Relaxed crystal structures

Ba4Y2Cu5FeO14 (Cmmm), relaxed in r2SCAN:
{"group": "Cmmm", "cell": {"a": 7.704, "b": 23.408, "c": 3.837}, "sites": [["Ba", "8p", 0.2491, 0.4073, 0], ["Y", "4e", 0.25, 0.25, 0], ["Cu", "2c", 0.5, 0, 0.5], ["Cu", "4j", 0, 0.1802, 0.5], ["Cu", "4j", 0, 0.3216, 0.5], ["Fe", "2d", 0, 0, 0.5], ["O", "4h", 0.2473, 0, 0.5], ["O", "4i", 0, 0.189, 0], ["O", "4i", 0, 0.3112, 0], ["O", "4j", 0, 0.0771, 0.5], ["O", "4j", 0, 0.4207, 0.5], ["O", "8q", 0.2495, 0.1892, 0.5]]}

Ba4La2Cu5TaO14 (P4/mbm), relaxed in r2SCAN:
{"group": "P4/mbm", "cell": {"a": 5.562, "c": 24.108}, "sites": [["Ta", "2a", 0, 0, 0], ["Cu", "2b", 0, 0, 0.5], ["Cu", "4e", 0, 0, 0.1804], ["Cu", "4e", 0, 0, 0.3269], ["Ba", "4f", 0, 0.5, 0.0991], ["Ba", "4f", 0, 0.5, 0.4063], ["La", "4f", 0, 0.5, 0.2531], ["O", "4g", 0.2079, 0.7079, 0], ["O", "4e", 0, 0, 0.0815], ["O", "4e", 0, 0, 0.4256], ["O", "8k", 0.2505, 0.7505, 0.1877], ["O", "8k", 0.2499, 0.7499, 0.319]]}

Ba4La2Cu5TaO14 (P4/mbm), relaxed in PBEsol:
{"group": "P4/mbm", "cell": {"a": 5.519, "c": 23.985}, "sites": [["Ta", "2a", 0, 0, 0], ["Cu", "2b", 0, 0, 0.5], ["Cu", "4e", 0, 0, 0.1801], ["Cu", "4e", 0, 0, 0.3257], ["Ba", "4f", 0, 0.5, 0.0994], ["Ba", "4f", 0, 0.5, 0.4046], ["La", "4f", 0, 0.5, 0.2524], ["O", "4g", 0.1998, 0.6998, 0], ["O", "4e", 0, 0, 0.082], ["O", "4e", 0, 0, 0.4259], ["O", "8k", 0.2505, 0.7505, 0.1876], ["O", "8k", 0.2499, 0.7499, 0.3189]]}

Ba4Nd2Cu5TaO14 (P4/mbm), relaxed in r2SCAN:
{"group": "P4/mbm", "cell": {"a": 5.535, "c": 24.056}, "sites": [["Ta", "2a", 0, 0, 0], ["Cu", "2b", 0, 0, 0.5], ["Cu", "4e", 0, 0, 0.1829], ["Cu", "4e", 0, 0, 0.3246], ["Ba", "4f", 0, 0.5, 0.1], ["Ba", "4f", 0, 0.5, 0.4057], ["Nd", "4f", 0, 0.5, 0.2532], ["O", "4g", 0.2031, 0.7031, 0], ["O", "4e", 0, 0, 0.0818], ["O", "4e", 0, 0, 0.4254], ["O", "8k", 0.2505, 0.7505, 0.1898], ["O", "8k", 0.2498, 0.7498, 0.317]]}

Ba4Sm2Cu5TaO14 (P4/mbm), relaxed in r2SCAN:
{"group": "P4/mbm", "cell": {"a": 5.512, "c": 24.009}, "sites": [["Ta", "2a", 0, 0, 0], ["Cu", "2b", 0, 0, 0.5], ["Cu", "4e", 0, 0, 0.1849], ["Cu", "4e", 0, 0, 0.3228], ["Ba", "4f", 0, 0.5, 0.1008], ["Ba", "4f", 0, 0.5, 0.4052], ["Sm", "4f", 0, 0.5, 0.2534], ["O", "4g", 0.1996, 0.6996, 0], ["O", "4e", 0, 0, 0.082], ["O", "4e", 0, 0, 0.4252], ["O", "8k", 0.2506, 0.7506, 0.1915], ["O", "8k", 0.2497, 0.7497, 0.3154]]}

Ba4Sm2Cu5NbO14 (P4/mbm), relaxed in r2SCAN:
{"group": "P4/mbm", "cell": {"a": 5.514, "c": 23.981}, "sites": [["Nb", "2a", 0, 0, 0], ["Cu", "2b", 0, 0, 0.5], ["Cu", "4e", 0, 0, 0.1846], ["Cu", "4e", 0, 0, 0.3227], ["Ba", "4f", 0, 0.5, 0.1003], ["Ba", "4f", 0, 0.5, 0.4051], ["Sm", "4f", 0, 0.5, 0.2531], ["O", "4g", 0.1971, 0.6971, 0], ["O", "4e", 0, 0, 0.082], ["O", "4e", 0, 0, 0.4251], ["O", "8k", 0.2507, 0.7507, 0.1912], ["O", "8k", 0.2497, 0.7497, 0.3153]]}

Ba4La2Cu5TiO14 (P4/mmm), relaxed in r2SCAN:
{"group": "P4/mmm", "cell": {"a": 3.934, "c": 23.731}, "sites": [["Ti", "1a", 0, 0, 0], ["Cu", "1b", 0, 0, 0.5], ["Cu", "2g", 0, 0, 0.1689], ["Cu", "2g", 0, 0, 0.3222], ["Ba", "2h", 0.5, 0.5, 0.0864], ["Ba", "2h", 0.5, 0.5, 0.4024], ["La", "2h", 0.5, 0.5, 0.2462], ["O", "2f", 0, 0.5, 0], ["O", "2g", 0, 0, 0.0827], ["O", "2g", 0, 0, 0.4251], ["O", "4i", 0, 0.5, 0.1829], ["O", "4i", 0, 0.5, 0.3158]]}

Ba4Sm2Cu5SbO14 (P4/mbm), relaxed in r2SCAN:
{"group": "P4/mbm", "cell": {"a": 5.514, "c": 24.005}, "sites": [["Sb", "2a", 0, 0, 0], ["Cu", "2b", 0, 0, 0.5], ["Cu", "4e", 0, 0, 0.1854], ["Cu", "4e", 0, 0, 0.3228], ["Ba", "4f", 0, 0.5, 0.0998], ["Ba", "4f", 0, 0.5, 0.4052], ["Sm", "4f", 0, 0.5, 0.2533], ["O", "4g", 0.1962, 0.6962, 0], ["O", "4e", 0, 0, 0.0816], ["O", "4e", 0, 0, 0.4252], ["O", "8k", 0.2509, 0.7509, 0.1917], ["O", "8k", 0.2495, 0.7495, 0.3155]]}

Ba4Pm2Cu5TaO14 (P4/mbm), relaxed in r2SCAN:
{"group": "P4/mbm", "cell": {"a": 5.523, "c": 24.031}, "sites": [["Ta", "2a", 0, 0, 0], ["Cu", "2b", 0, 0, 0.5], ["Cu", "4e", 0, 0, 0.1839], ["Cu", "4e", 0, 0, 0.3237], ["Ba", "4f", 0, 0.5, 0.1004], ["Ba", "4f", 0, 0.5, 0.4055], ["Pm", "4f", 0, 0.5, 0.2533], ["O", "4g", 0.2011, 0.7011, 0], ["O", "4e", 0, 0, 0.0819], ["O", "4e", 0, 0, 0.4253], ["O", "8k", 0.2506, 0.7506, 0.1906], ["O", "8k", 0.2497, 0.7497, 0.3161]]}

Ba4Nd2Cu5TaO14 (P4/mmm), relaxed in r2SCAN:
{"group": "P4/mmm", "cell": {"a": 3.93, "c": 23.931}, "sites": [["Ba", "2g", 0, 0, 0.0946], ["Ba", "2g", 0, 0, 0.4007], ["Nd", "2g", 0, 0, 0.2473], ["Cu", "1c", 0.5, 0.5, 0], ["Cu", "2h", 0.5, 0.5, 0.1757], ["Cu", "2h", 0.5, 0.5, 0.318], ["Ta", "1d", 0.5, 0.5, 0.5], ["O", "2e", 0, 0.5, 0.5], ["O", "2h", 0.5, 0.5, 0.075], ["O", "2h", 0.5, 0.5, 0.4176], ["O", "4i", 0, 0.5, 0.1834], ["O", "4i", 0, 0.5, 0.311]]}

Ba4Nd2Cu5TaO14 (Pmm2), relaxed in r2SCAN:
{"group": "Pmm2", "cell": {"a": 3.878, "b": 12.091, "c": 7.917}, "sites": [["Ta", "1a", 0, 0, 0.0024], ["Cu", "1a", 0, 0, 0.524], ["Cu", "2g", 0, 0.3571, 0.0018], ["Cu", "2g", 0, 0.3624, 0.5021], ["Ba", "2h", 0.5, 0.1912, 0.2688], ["Ba", "2h", 0.5, 0.1996, 0.7439], ["Nd", "1d", 0.5, 0.5, 0.2489], ["Nd", "1d", 0.5, 0.5, 0.7545], ["O", "1c", 0.5, 0, 0.939], ["O", "1a", 0, 0, 0.2304], ["O", "2g", 0, 0.1596, 0.9777], ["O", "2g", 0, 0.1515, 0.5143], ["O", "2h", 0.5, 0.3741, 0.0029], ["O", "2h", 0.5, 0.3745, 0.5], ["O", "2g", 0, 0.3701, 0.2528], ["O", "2g", 0, 0.375, 0.7507]]}
